Relaxed structures: Cmcm YGe3(010) on Fm-3m BaS(100)

5 cells of YGe3(010) on 4 of BaS(100), with [201] along [011]; the film is strained by +4.0% and +1.1% in the plane and −1.4% along its normal. The learned potential PET-MAD placed the film on the substrate, for up to three pairs of terminations. DFT then relaxed up to 6 Å on each side of the interface, with the rest of the substrate held and the rest of the film rigid, and the same atoms of each slab alone.

The interface (24 Ba, 60 Ge, 24 S and 20 Y atoms), relaxed in r2SCAN+rVV10:
128
Lattice="9.034 0 0 0 9.034 0 0 0 50.4" pbc="T T F"
S 0.002 0.002 6.624
S 4.519 0.002 6.624
Ba 2.262 2.259 6.618
Ba 6.779 2.259 6.618
S 0.002 4.519 6.624
S 4.519 4.519 6.624
Ba 2.262 6.776 6.618
Ba 6.779 6.776 6.618
S 2.26 2.264 9.749
S 6.777 2.264 9.749
S 2.26 6.781 9.749
S 6.777 6.781 9.749
Ba 0.004 0.004 9.758
Ba 4.521 0.004 9.758
Ba 0.004 4.521 9.758
Ba 4.521 4.521 9.758
S 0 0 12.966
S 4.517 0 12.966
Ba 2.259 2.259 12.966
Ba 6.775 2.259 12.966
S 0 4.517 12.966
S 4.517 4.517 12.966
Ba 2.259 6.775 12.966
Ba 6.775 6.775 12.966
Ba 0 0 16.16
Ba 4.517 0 16.16
S 2.259 2.259 16.16
S 6.775 2.259 16.16
Ba 0 4.517 16.16
Ba 4.517 4.517 16.16
S 2.259 6.775 16.16
S 6.775 6.775 16.16
S 4.516 0 19.32
Ba 2.254 2.242 19.337
Ba 6.765 2.257 19.33
S 4.512 4.513 19.343
Ba 2.265 6.777 19.339
Ba 6.771 6.784 19.341
S 9.029 9.031 19.331
S 9.031 4.518 19.436
Ba 9.013 0.024 22.399
Ba 4.492 4.482 22.39
Ba 4.521 9.023 22.422
Ba 9.026 4.532 22.496
S 2.194 2.107 22.615
S 6.633 2.323 22.616
S 2.42 6.703 22.63
S 6.839 6.912 22.629
Y 1.898 1.037 25.383
Y 5.655 2.586 25.354
Y 3.487 6.375 25.364
Y 7.232 7.91 25.391
Y 0.059 4.469 25.886
Ge 4.567 9.001 25.938
Ge 8.238 1.64 26.066
Ge 2.859 3.658 26.083
Ge 6.292 5.289 26.091
Ge 0.895 7.301 26.072
Ge 3.72 1.763 27.665
Ge 5.418 7.186 27.67
Ge 7.226 3.545 27.839
Ge 1.916 5.401 27.84
Ge 0.051 8.991 27.772
Y 6.378 0.83 28.663
Y 0.993 2.633 28.709
Y 4.571 4.472 28.69
Y 8.148 6.311 28.71
Y 2.758 8.117 28.663
Ge 1.859 0.859 30.922
Ge 8.181 1.768 30.885
Ge 5.472 2.666 30.922
Ge 2.761 3.575 30.885
Ge 0.052 4.473 30.922
Ge 6.375 5.381 30.885
Ge 3.665 6.28 30.922
Ge 0.954 7.188 30.885
Ge 7.279 8.086 30.922
Ge 4.568 8.995 30.885
Ge 1.857 0.866 33.387
Ge 8.187 1.762 33.35
Ge 5.471 2.673 33.387
Ge 2.767 3.569 33.35
Ge 0.05 4.48 33.387
Ge 6.38 5.376 33.35
Ge 3.664 6.287 33.387
Ge 0.96 7.183 33.35
Ge 7.277 8.093 33.387
Ge 4.574 8.99 33.35
Y 3.668 1.764 35.604
Y 7.281 3.57 35.604
Y 1.861 5.377 35.604
Y 5.474 7.184 35.604
Y 0.054 8.991 35.604
Ge 6.378 0.861 36.53
Ge 0.958 2.668 36.53
Ge 4.571 4.475 36.53
Ge 8.185 6.282 36.53
Ge 2.765 8.088 36.53
Ge 1.859 0.864 38.119
Ge 5.473 2.67 38.119
Ge 0.053 4.477 38.119
Ge 3.666 6.284 38.119
Ge 7.28 8.091 38.119
Y 8.183 1.765 39.048
Y 2.763 3.572 39.048
Y 6.376 5.379 39.048
Y 0.956 7.186 39.048
Y 4.569 8.993 39.048
Ge 6.368 0.862 41.29
Ge 3.681 1.772 41.323
Ge 0.948 2.669 41.29
Ge 7.295 3.579 41.323
Ge 4.561 4.476 41.29
Ge 1.874 5.386 41.323
Ge 8.175 6.282 41.29
Ge 5.488 7.192 41.323
Ge 2.755 8.089 41.29
Ge 0.068 8.999 41.323
Ge 6.385 0.856 43.789
Ge 3.67 1.763 43.811
Ge 0.965 2.663 43.789
Ge 7.283 3.57 43.811
Ge 4.578 4.469 43.789
Ge 1.863 5.377 43.811
Ge 8.192 6.276 43.789
Ge 5.477 7.184 43.811
Ge 2.772 8.083 43.789
Ge 0.056 8.991 43.811

The strained slab of Cmcm YGe3(010) alone (60 Ge and 20 Y atoms), relaxed in r2SCAN+rVV10:
80
Lattice="9.034 0 0 0 9.034 0 0 0 32" pbc="T T F"
Y 1.858 0.857 6.851
Y 5.472 2.663 6.851
Y 0.052 4.47 6.851
Y 3.665 6.277 6.851
Y 7.279 8.084 6.851
Ge 8.182 1.76 7.361
Ge 2.762 3.567 7.36
Ge 6.375 5.374 7.359
Ge 0.955 7.181 7.359
Ge 4.569 8.987 7.359
Ge 3.665 1.76 9.079
Ge 7.278 3.567 9.08
Ge 1.858 5.373 9.08
Ge 5.471 7.18 9.079
Ge 0.051 8.987 9.08
Y 6.375 0.856 10.008
Y 0.954 2.663 10.008
Y 4.568 4.47 10.008
Y 8.181 6.276 10.008
Y 2.761 8.083 10.008
Ge 1.855 0.855 12.232
Ge 8.178 1.764 12.195
Ge 5.469 2.662 12.232
Ge 2.758 3.57 12.195
Ge 0.049 4.469 12.232
Ge 6.371 5.377 12.195
Ge 3.662 6.276 12.232
Ge 0.951 7.184 12.195
Ge 7.276 8.082 12.232
Ge 4.565 8.991 12.195
Ge 1.854 0.862 14.697
Ge 8.184 1.758 14.661
Ge 5.468 2.669 14.697
Ge 2.764 3.565 14.661
Ge 0.047 4.476 14.697
Ge 6.377 5.372 14.661
Ge 3.661 6.283 14.697
Ge 0.957 7.179 14.661
Ge 7.274 8.089 14.697
Ge 4.57 8.986 14.661
Y 3.665 1.76 16.914
Y 7.278 3.566 16.914
Y 1.858 5.373 16.914
Y 5.471 7.18 16.914
Y 0.051 8.987 16.914
Ge 6.375 0.857 17.84
Ge 0.955 2.664 17.84
Ge 4.568 4.471 17.84
Ge 8.182 6.278 17.84
Ge 2.761 8.084 17.84
Ge 1.856 0.86 19.43
Ge 5.47 2.666 19.43
Ge 0.05 4.473 19.43
Ge 3.663 6.28 19.43
Ge 7.277 8.087 19.43
Y 8.18 1.761 20.358
Y 2.759 3.568 20.358
Y 6.373 5.375 20.358
Y 0.953 7.182 20.358
Y 4.566 8.989 20.358
Ge 6.365 0.858 22.6
Ge 3.678 1.768 22.633
Ge 0.945 2.665 22.6
Ge 7.292 3.575 22.633
Ge 4.558 4.471 22.6
Ge 1.871 5.382 22.633
Ge 8.172 6.278 22.6
Ge 5.485 7.188 22.633
Ge 2.752 8.085 22.6
Ge 0.064 8.995 22.633
Ge 6.382 0.852 25.1
Ge 3.667 1.759 25.121
Ge 0.962 2.659 25.1
Ge 7.28 3.566 25.121
Ge 4.575 4.465 25.1
Ge 1.86 5.373 25.121
Ge 8.189 6.272 25.1
Ge 5.473 7.18 25.121
Ge 2.768 8.079 25.1
Ge 0.053 8.986 25.121

The interface (24 Ba, 60 Ge, 24 S and 20 Y atoms), relaxed in r2SCAN+rVV10:
128
Lattice="9.034 0 0 0 9.034 0 0 0 50.4" pbc="T T F"
S 0.002 0.002 6.648
S 4.519 0.002 6.648
Ba 2.262 2.259 6.642
Ba 6.779 2.259 6.642
S 0.002 4.519 6.648
S 4.519 4.519 6.648
Ba 2.262 6.776 6.642
Ba 6.779 6.776 6.642
Ba 0.004 0.004 9.782
Ba 4.521 0.004 9.782
S 2.26 2.264 9.774
S 6.777 2.264 9.774
Ba 0.004 4.521 9.782
Ba 4.521 4.521 9.782
S 2.26 6.781 9.774
S 6.777 6.781 9.774
S 0 0 12.99
S 4.517 0 12.99
Ba 2.259 2.259 12.99
Ba 6.775 2.259 12.99
S 0 4.517 12.99
S 4.517 4.517 12.99
Ba 2.259 6.775 12.99
Ba 6.775 6.775 12.99
Ba 0 0 16.184
Ba 4.517 0 16.184
S 2.259 2.259 16.184
S 6.775 2.259 16.184
Ba 0 4.517 16.184
Ba 4.517 4.517 16.184
S 2.259 6.775 16.184
S 6.775 6.775 16.184
S 4.511 0.003 19.413
S 9.029 0.004 19.409
Ba 2.253 2.26 19.376
Ba 6.77 2.26 19.369
S 4.51 4.517 19.409
S 9.028 4.517 19.413
Ba 2.253 6.777 19.363
Ba 6.77 6.777 19.371
S 6.765 2.262 22.398
S 2.248 6.779 22.384
S 2.246 2.261 22.63
Ba 4.499 4.527 22.629
Ba 9.025 4.529 22.64
S 6.764 6.779 22.594
Ba 4.507 9.029 22.639
Ba 9.031 9.029 22.63
Ge 2.244 2.26 25.131
Ge 6.764 6.78 25.102
Ge 7.124 0.476 25.512
Ge 6.396 4.055 25.515
Ge 4.98 1.908 25.553
Ge 8.539 2.623 25.555
Ge 2.675 5.029 25.594
Ge 0.477 6.355 25.586
Ge 4.011 7.213 25.587
Ge 1.813 8.538 25.599
Ge 7.574 0.329 27.928
Ge 2.243 2.27 27.858
Ge 5.945 4.209 27.93
Ge 6.761 6.785 27.858
Ge 4.829 1.401 27.968
Ge 8.692 3.139 27.968
Ge 3.239 4.723 27.981
Ge 0.168 5.803 27.962
Ge 4.32 7.771 27.962
Ge 1.248 8.852 27.984
Y 3.147 0.463 30.213
Y 6.761 2.27 30.213
Y 1.341 4.077 30.213
Y 4.954 5.884 30.213
Y 8.568 7.69 30.213
Ge 0.437 1.368 31.139
Ge 4.051 3.175 31.139
Ge 7.665 4.981 31.139
Ge 2.244 6.788 31.139
Ge 5.858 8.595 31.139
Ge 4.953 1.37 32.729
Ge 8.566 3.177 32.729
Ge 3.146 4.984 32.729
Ge 6.76 6.79 32.729
Ge 1.339 8.597 32.729
Y 7.663 0.465 33.658
Y 2.242 2.272 33.658
Y 5.856 4.079 33.658
Y 0.435 5.885 33.658
Y 4.049 7.692 33.658
Ge 3.145 0.462 35.911
Ge 0.434 1.371 35.874
Ge 6.759 2.269 35.911
Ge 4.048 3.178 35.874
Ge 1.338 4.076 35.911
Ge 7.661 4.984 35.874
Ge 4.952 5.883 35.911
Ge 2.241 6.791 35.874
Ge 8.566 7.69 35.911
Ge 5.854 8.598 35.874
Ge 0.44 1.365 38.34
Ge 4.053 3.172 38.34
Ge 7.667 4.979 38.34
Ge 2.246 6.786 38.34
Ge 5.86 8.593 38.34
Ge 3.144 0.469 38.376
Ge 6.757 2.276 38.376
Ge 1.337 4.083 38.376
Ge 4.95 5.89 38.376
Ge 8.564 7.697 38.376
Y 4.956 1.365 40.559
Y 8.57 3.172 40.559
Y 3.149 4.979 40.559
Y 6.763 6.785 40.559
Y 1.343 8.592 40.559
Ge 7.668 0.463 41.506
Ge 2.247 2.269 41.506
Ge 5.861 4.076 41.506
Ge 0.441 5.883 41.506
Ge 4.054 7.69 41.506
Ge 3.15 0.463 43.236
Ge 6.764 2.27 43.236
Ge 1.344 4.077 43.236
Ge 4.957 5.884 43.236
Ge 8.571 7.691 43.236
Y 0.441 1.368 43.692
Y 4.054 3.175 43.692
Y 7.668 4.982 43.692
Y 2.247 6.789 43.692
Y 5.861 8.596 43.692

The strained slab of Cmcm YGe3(010) alone (60 Ge and 20 Y atoms), relaxed in r2SCAN+rVV10:
80
Lattice="9.034 0 0 0 9.034 0 0 0 32" pbc="T T F"
Ge 7.678 0.467 6.913
Ge 4.931 1.347 6.933
Ge 2.245 2.261 6.907
Ge 8.557 3.179 6.933
Ge 5.862 4.089 6.908
Ge 3.16 4.982 6.93
Ge 0.405 5.868 6.909
Ge 6.763 6.749 6.934
Ge 4.044 7.696 6.901
Ge 1.342 8.632 6.931
Ge 7.644 0.456 9.367
Ge 4.962 1.373 9.392
Ge 2.237 2.285 9.357
Ge 8.567 3.162 9.393
Ge 5.834 4.059 9.359
Ge 3.132 4.984 9.393
Ge 0.453 5.896 9.363
Ge 6.741 6.82 9.391
Ge 4.043 7.688 9.356
Ge 1.339 8.57 9.39
Y 3.144 0.467 11.643
Y 6.757 2.273 11.643
Y 1.337 4.08 11.643
Y 4.95 5.887 11.643
Y 8.564 7.694 11.643
Ge 0.434 1.371 12.569
Ge 4.047 3.178 12.569
Ge 7.661 4.985 12.569
Ge 2.241 6.791 12.569
Ge 5.854 8.598 12.569
Ge 4.949 1.373 14.158
Ge 8.563 3.18 14.158
Ge 3.142 4.987 14.158
Ge 6.756 6.794 14.158
Ge 1.335 8.601 14.158
Y 7.659 0.468 15.087
Y 2.239 2.275 15.087
Y 5.852 4.082 15.087
Y 0.432 5.889 15.087
Y 4.045 7.696 15.087
Ge 3.141 0.466 17.34
Ge 0.43 1.374 17.303
Ge 6.755 2.272 17.34
Ge 4.044 3.181 17.303
Ge 1.335 4.079 17.34
Ge 7.657 4.988 17.303
Ge 4.948 5.886 17.34
Ge 2.237 6.794 17.303
Ge 8.562 7.693 17.34
Ge 5.851 8.601 17.303
Ge 3.14 0.473 19.805
Ge 0.436 1.369 19.769
Ge 6.753 2.279 19.805
Ge 4.05 3.176 19.769
Ge 1.333 4.086 19.805
Ge 7.663 4.982 19.769
Ge 4.947 5.893 19.805
Ge 2.243 6.789 19.769
Ge 8.56 7.7 19.805
Ge 5.856 8.596 19.769
Y 4.952 1.368 21.988
Y 8.566 3.175 21.988
Y 3.146 4.982 21.988
Y 6.759 6.789 21.988
Y 1.339 8.596 21.988
Ge 7.664 0.466 22.935
Ge 2.244 2.273 22.935
Ge 5.857 4.08 22.935
Ge 0.437 5.886 22.935
Ge 4.05 7.693 22.935
Ge 3.147 0.467 24.666
Ge 6.76 2.273 24.666
Ge 1.34 4.08 24.666
Ge 4.954 5.887 24.666
Ge 8.567 7.694 24.666
Y 0.437 1.372 25.121
Y 4.05 3.178 25.121
Y 7.664 4.985 25.121
Y 2.244 6.792 25.121
Y 5.857 8.599 25.121

The interface (24 Ba, 60 Ge, 24 S and 20 Y atoms), relaxed in r2SCAN+rVV10:
128
Lattice="9.034 0 0 0 9.034 0 0 0 50.4" pbc="T T F"
S 0.002 0.002 6.511
S 4.519 0.002 6.511
Ba 2.262 2.259 6.505
Ba 6.779 2.259 6.505
S 0.002 4.519 6.511
S 4.519 4.519 6.511
Ba 2.262 6.776 6.505
Ba 6.779 6.776 6.505
Ba 0.004 0.004 9.645
Ba 4.521 0.004 9.645
S 2.26 2.264 9.636
S 6.777 2.264 9.636
Ba 0.004 4.521 9.645
Ba 4.521 4.521 9.645
S 2.26 6.781 9.636
S 6.777 6.781 9.636
S 0 0 12.853
S 4.517 0 12.853
Ba 2.259 2.259 12.853
Ba 6.775 2.259 12.853
S 0 4.517 12.853
S 4.517 4.517 12.853
Ba 2.259 6.775 12.853
Ba 6.775 6.775 12.853
Ba 0 0 16.047
Ba 4.517 0 16.047
S 2.259 2.259 16.047
S 6.775 2.259 16.047
Ba 0 4.517 16.047
Ba 4.517 4.517 16.047
S 2.259 6.775 16.047
S 6.775 6.775 16.047
Ba 2.261 2.242 19.234
Ba 6.786 2.247 19.196
Ba 2.274 6.77 19.233
Ba 6.779 6.765 19.233
S 0.01 9.018 19.249
S 4.527 -0.001 19.303
S 0.016 4.515 19.284
S 4.518 4.498 19.254
S 6.811 2.227 22.155
S 2.321 6.811 22.223
Ba 0.023 4.494 22.539
Ba 4.564 4.455 22.471
Ba 9.012 9.014 22.477
Ba 4.548 0 22.59
S 6.745 6.747 22.58
S 2.248 2.217 22.658
Ge 7.079 6.492 24.914
Ge 2.136 2.221 25.025
Ge 2.813 4.994 25.282
Ge 6.497 3.99 25.398
Ge 5.02 1.981 25.525
Ge 0.572 6.235 25.541
Ge 7.175 0.597 25.556
Ge 8.591 2.669 25.631
Ge 1.166 8.794 25.581
Ge 3.153 7.356 25.933
Y 5.053 5.917 27.522
Y 3.223 0.662 27.633
Y 1.315 4.252 27.703
Y 8.613 7.85 27.807
Y 6.803 2.435 27.928
Ge 0.507 1.512 28.531
Ge 4.066 3.354 28.538
Ge 5.887 8.703 28.547
Ge 7.711 5.15 28.632
Ge 2.331 6.941 28.618
Ge 5.008 1.521 30.178
Ge 8.621 3.327 30.178
Ge 3.201 5.134 30.178
Ge 6.815 6.941 30.178
Ge 1.394 8.748 30.178
Y 7.718 0.616 31.107
Y 2.297 2.422 31.107
Y 5.911 4.229 31.107
Y 0.49 6.036 31.107
Y 4.104 7.843 31.107
Ge 0.489 1.521 33.323
Ge 4.103 3.328 33.323
Ge 7.716 5.135 33.323
Ge 2.296 6.942 33.323
Ge 5.909 8.748 33.323
Ge 3.2 0.613 33.36
Ge 6.814 2.42 33.36
Ge 1.393 4.226 33.36
Ge 5.007 6.033 33.36
Ge 8.62 7.84 33.36
Ge 3.199 0.62 35.825
Ge 0.495 1.516 35.789
Ge 6.812 2.427 35.825
Ge 4.108 3.323 35.789
Ge 1.392 4.234 35.825
Ge 7.722 5.13 35.789
Ge 5.005 6.04 35.825
Ge 2.301 6.936 35.789
Ge 8.619 7.847 35.825
Ge 5.915 8.743 35.789
Y 5.009 1.517 38.042
Y 8.623 3.324 38.042
Y 3.202 5.131 38.042
Y 6.816 6.938 38.042
Y 1.396 8.744 38.042
Ge 7.72 0.615 38.968
Ge 2.299 2.422 38.968
Ge 5.913 4.228 38.968
Ge 0.492 6.035 38.968
Ge 4.106 7.842 38.968
Ge 3.203 0.616 40.59
Ge 6.816 2.423 40.59
Ge 1.396 4.229 40.59
Ge 5.01 6.036 40.59
Ge 8.623 7.843 40.59
Y 0.493 1.516 41.389
Y 4.106 3.323 41.389
Y 7.72 5.13 41.389
Y 2.3 6.937 41.389
Y 5.913 8.743 41.389
Ge 7.721 0.61 43.797
Ge 5.03 1.53 43.809
Ge 2.3 2.416 43.797
Ge 8.644 3.337 43.809
Ge 5.914 4.223 43.797
Ge 3.223 5.144 43.809
Ge 0.493 6.03 43.797
Ge 6.837 6.951 43.809
Ge 4.107 7.837 43.797
Ge 1.417 8.758 43.809

The strained slab of Cmcm YGe3(010) alone (60 Ge and 20 Y atoms), relaxed in r2SCAN+rVV10:
80
Lattice="9.034 0 0 0 9.034 0 0 0 33.6" pbc="T T F"
Ge 3.966 7.556 7.25
Ge 7.653 0.312 7.294
Ge 0.655 6.057 7.325
Ge 6.73 6.916 7.374
Ge 2.982 5.419 8.266
Ge 1.563 8.206 8.268
Ge 0.459 1.507 8.591
Ge 4.118 3.234 8.653
Ge 7.735 4.964 8.665
Ge 5.6 8.912 8.725
Y 6.734 2.401 10.024
Y 3.103 0.637 10.185
Y 1.314 4.104 10.193
Y 5.003 5.996 10.207
Y 8.476 7.759 10.164
Ge 2.222 6.883 10.935
Ge 0.396 1.426 11.18
Ge 4.037 3.309 11.184
Ge 7.635 5.063 11.196
Ge 5.862 8.712 11.209
Ge 4.94 1.465 12.678
Ge 8.553 3.272 12.678
Ge 3.133 5.079 12.678
Ge 6.747 6.886 12.678
Ge 1.326 8.693 12.678
Y 7.65 0.56 13.607
Y 2.229 2.367 13.607
Y 5.843 4.174 13.607
Y 0.422 5.981 13.607
Y 4.036 7.788 13.607
Ge 0.421 1.466 15.823
Ge 4.035 3.273 15.823
Ge 7.648 5.08 15.823
Ge 2.228 6.886 15.823
Ge 5.841 8.693 15.823
Ge 3.132 0.558 15.86
Ge 6.746 2.365 15.86
Ge 1.325 4.171 15.86
Ge 4.939 5.978 15.86
Ge 8.553 7.785 15.86
Ge 3.131 0.565 18.325
Ge 0.427 1.461 18.289
Ge 6.744 2.371 18.325
Ge 4.04 3.268 18.289
Ge 1.324 4.178 18.325
Ge 7.654 5.074 18.289
Ge 4.938 5.985 18.325
Ge 2.233 6.881 18.289
Ge 8.551 7.792 18.325
Ge 5.847 8.688 18.289
Y 4.941 1.462 20.542
Y 8.555 3.269 20.542
Y 3.135 5.076 20.542
Y 6.748 6.882 20.542
Y 1.328 8.689 20.542
Ge 7.652 0.56 21.468
Ge 2.231 2.366 21.468
Ge 5.845 4.173 21.468
Ge 0.425 5.98 21.468
Ge 4.038 7.787 21.468
Ge 3.135 0.561 23.09
Ge 6.749 2.367 23.09
Ge 1.328 4.174 23.09
Ge 4.942 5.981 23.09
Ge 8.555 7.788 23.09
Y 0.425 1.461 23.889
Y 4.038 3.268 23.889
Y 7.652 5.075 23.889
Y 2.232 6.881 23.889
Y 5.845 8.688 23.889
Ge 7.653 0.554 26.297
Ge 4.962 1.475 26.309
Ge 2.232 2.361 26.297
Ge 8.576 3.282 26.309
Ge 5.846 4.168 26.297
Ge 3.155 5.089 26.309
Ge 0.425 5.975 26.297
Ge 6.769 6.896 26.309
Ge 4.039 7.782 26.297
Ge 1.349 8.703 26.309
